Relaxed point defects in Fe6Ga (R-3m)

Each is one defect in a periodic cell, named by the atoms that it adds and removes. Nearby atoms may have rearranged, and its site needn't be the most stable one. Unless it was free, the lattice is the bulk crystal's, which may come from another functional.

One interstitial H atom (Fe48Ga8H, net moment 122.5 μB), relaxed in r2SCAN with the lattice free:
57
Lattice="4.0796 -7.066 0 -0.0023 -14.1334 0.0021 0.0015 -9.4205 -11.6407" pbc="T T T"
Fe 4.075 -25.91 -10.779
Fe 2.035 -22.373 -10.773
Fe 2.043 -15.305 -10.788
Fe 0.001 -11.781 -10.784
Fe 2.057 -17.697 -10.062
Fe 4.078 -28.261 -10.011
Fe 2.03 -24.73 -10.016
Fe 4.075 -21.196 -10.014
Fe 4.014 -23.543 -9.142
Fe 2.038 -20.025 -9.134
Fe 2.04 -12.948 -9.142
Fe 0.01 -9.419 -9.138
H 1.539 -16.803 -8.745
Fe 4.068 -25.919 -8.352
Fe 0.001 -11.78 -8.356
Fe 2.029 -22.376 -8.348
Fe 2.059 -15.25 -8.348
Fe 4.075 -21.196 -7.476
Fe 4.079 -14.126 -7.474
Fe 2.033 -10.599 -7.479
Fe 2.054 -17.699 -7.429
Fe 4.069 -23.556 -6.702
Fe 2.038 -20.026 -6.706
Fe 4.078 -16.487 -6.711
Fe 2.035 -12.952 -6.717
Ga 4.077 -25.915 -5.829
Ga 4.076 -18.845 -5.832
Ga 2.037 -15.312 -5.832
Ga 2.035 -8.244 -5.833
Fe 4.076 -21.201 -4.95
Fe 2.037 -10.602 -4.953
Fe 2.037 -17.671 -4.94
Fe 4.076 -14.134 -4.946
Fe 4.075 -23.557 -4.188
Fe 2.036 -20.025 -4.184
Fe 4.078 -16.49 -4.188
Fe 2.036 -12.955 -4.191
Fe 4.077 -18.845 -3.315
Fe 2.037 -15.312 -3.317
Fe 4.077 -11.779 -3.316
Fe 2.037 -8.246 -3.321
Fe 4.077 -21.201 -2.534
Fe 2.037 -17.667 -2.529
Fe 4.077 -14.134 -2.532
Fe 2.037 -10.601 -2.534
Fe 4.077 -16.491 -1.661
Fe 2.036 -12.955 -1.659
Fe 2.039 -5.89 -1.661
Fe 0 -2.358 -1.665
Fe 4.077 -18.846 -0.896
Fe 2.037 -15.311 -0.904
Fe 4.077 -11.779 -0.899
Fe 2.04 -8.248 -0.91
Ga 2.036 -17.665 -0.017
Ga -0.002 -14.138 -0.018
Ga 4.077 -14.134 -0.017
Ga 2.037 -10.601 -0.018
